Relaxed structures: In0.3125Al0.6875As/In0.75Ga0.25As0.75P0.25 on InP(110)

Each layer is strained to the substrate's lattice, and an alloy is one quasirandom cell.

Bulk In0.75Ga0.25As0.75P0.25, strained in its (110) plane (12 As, 4 Ga, 12 In and 4 P atoms), relaxed in r2SCAN+rVV10:
32
Lattice="8.3226 0 0 0 11.77 0 0 0 8.4234" pbc="T T T"
As 2.073 10.167 0.93
As 2.088 4.355 1.032
As 6.234 4.393 1.026
In 0.022 5.938 0.98
In 4.139 5.951 0.977
P 6.241 10.254 1.029
In 4.177 11.733 0.988
In 8.301 11.701 1.033
In 2.066 2.928 3.214
In 6.258 2.947 3.223
As 4.172 7.383 3.151
In 2.066 8.876 3.209
In 6.26 8.907 3.171
As 0.004 1.336 3.256
As 4.158 1.362 3.262
As 8.317 7.298 3.256
Ga 4.149 0.009 5.336
As 1.988 4.513 5.288
As 6.338 4.547 5.306
Ga 0.017 5.973 5.34
In 4.149 5.971 5.322
As 6.234 10.44 5.291
Ga 0.013 11.733 5.299
As 2.089 10.36 5.382
P 4.168 1.389 7.266
As 8.315 1.372 7.283
In 2.108 2.876 7.316
In 6.214 2.896 7.315
P 0.093 7.396 7.267
Ga 2.066 8.786 7.315
P 4.067 7.481 7.357
In 6.26 8.824 7.355

A superlattice of the two layers (22 Al, 56 As, 8 Ga, 34 In and 8 P atoms), relaxed in r2SCAN:
128
Lattice="8.3226 0 0 0 11.77 0 0 0 33.0727" pbc="T T T"
Al 0.003 5.906 0.945
As 2.08 10.195 0.899
In 4.153 0.027 0.953
As 6.225 4.528 1.038
Al 4.152 5.925 0.975
In 8.321 11.755 1.006
As 2.092 4.523 1.061
As 6.229 10.212 1.136
As 0.002 1.713 2.992
Al 2.098 3.057 3.043
Al 6.222 3.058 3.046
As 4.268 7.27 3.033
As 8.218 7.303 3.005
As 4.156 1.612 3.087
In 2.102 8.753 3.064
Al 6.22 8.761 3.086
Al 4.195 0.032 5.028
In 8.283 0.023 5.017
As 2.08 4.593 4.961
Al 8.291 5.91 5.037
As 6.241 4.481 5.079
Al 4.19 5.901 5.061
As 6.139 10.233 5.066
As 2.178 10.356 5.141
As 4.277 1.534 6.976
As 0 7.38 7.049
As 8.213 1.617 7.073
In 2.1 3.027 7.064
Al 6.228 3.035 7.073
As 4.158 7.359 7.07
Al 2.095 8.794 7.056
Al 6.226 8.778 7.076
As 2.079 10.251 9.02
In 4.193 0.026 9.12
In 8.288 0.023 9.126
As 6.228 4.467 9.093
Al 4.186 5.906 9.085
Al 8.292 5.912 9.084
As 6.241 10.144 9.127
As 2.088 4.573 9.191
As 0.005 1.711 11.145
Al 6.23 3.052 11.15
As 4.273 7.276 11.117
As 8.214 7.298 11.132
Al 6.228 8.763 11.149
As 4.161 1.626 11.233
Al 2.096 3.068 11.15
In 2.096 8.759 11.163
Al 4.198 0.031 13.148
As 2.084 4.588 13.089
Al 4.197 5.905 13.148
As 6.141 10.253 13.116
In 8.289 0.019 13.156
As 6.242 4.471 13.191
Al 8.29 5.911 13.161
As 2.182 10.366 13.244
As 4.283 1.468 15.136
In 2.11 2.952 15.144
As 4.172 7.438 15.084
As 8.316 7.469 15.094
As 8.216 1.568 15.245
Al 6.227 2.973 15.16
Al 2.101 8.815 15.155
Al 6.226 8.847 15.159
P 6.248 10.156 17.145
As 6.238 4.309 17.204
In 4.181 5.914 17.237
As 2.078 10.188 17.181
As 2.085 4.388 17.304
In 8.304 5.921 17.264
In 4.219 11.699 17.28
In 8.269 11.694 17.27
In 2.06 2.884 19.438
In 6.268 2.906 19.438
As 4.175 7.37 19.392
In 2.061 8.859 19.44
In 6.267 8.887 19.362
As 0 1.282 19.517
As 4.167 1.33 19.533
As 8.313 7.279 19.527
As 1.987 4.473 21.52
As 6.337 4.514 21.522
As 6.234 10.397 21.511
Ga 0.018 5.939 21.598
In 4.147 5.939 21.559
As 2.092 10.319 21.632
Ga 0.014 11.69 21.559
Ga 4.153 11.743 21.597
As 8.314 1.344 23.529
P 4.171 1.359 23.52
In 6.214 2.871 23.546
P 0.093 7.352 23.53
In 2.11 2.849 23.56
P 4.065 7.431 23.611
Ga 2.067 8.743 23.56
In 6.256 8.779 23.585
As 2.073 10.132 25.593
As 2.088 4.316 25.712
As 6.234 4.354 25.696
In 0.021 5.902 25.675
In 4.139 5.916 25.672
P 6.24 10.211 25.688
In 4.179 11.693 25.654
In 8.297 11.662 25.692
As 4.171 7.357 27.849
In 6.258 8.884 27.847
As 0 1.279 27.922
As 4.16 1.306 27.933
In 2.066 2.87 27.885
In 6.257 2.898 27.89
As 8.316 7.278 27.947
In 2.067 8.852 27.875
As 1.986 4.483 29.937
As 6.337 4.521 29.956
Ga 0.019 5.938 30.022
In 4.145 5.937 30.022
As 6.231 10.38 30.004
Ga 0.012 11.689 29.973
Ga 4.147 11.744 30.021
As 2.089 10.3 30.072
P 4.161 1.43 31.898
As 8.316 1.396 31.905
In 2.1 2.932 32.025
In 6.217 2.931 32.011
P 0.095 7.272 32.022
Ga 2.064 8.714 32.012
P 4.06 7.36 32.138
In 6.258 8.722 32.055
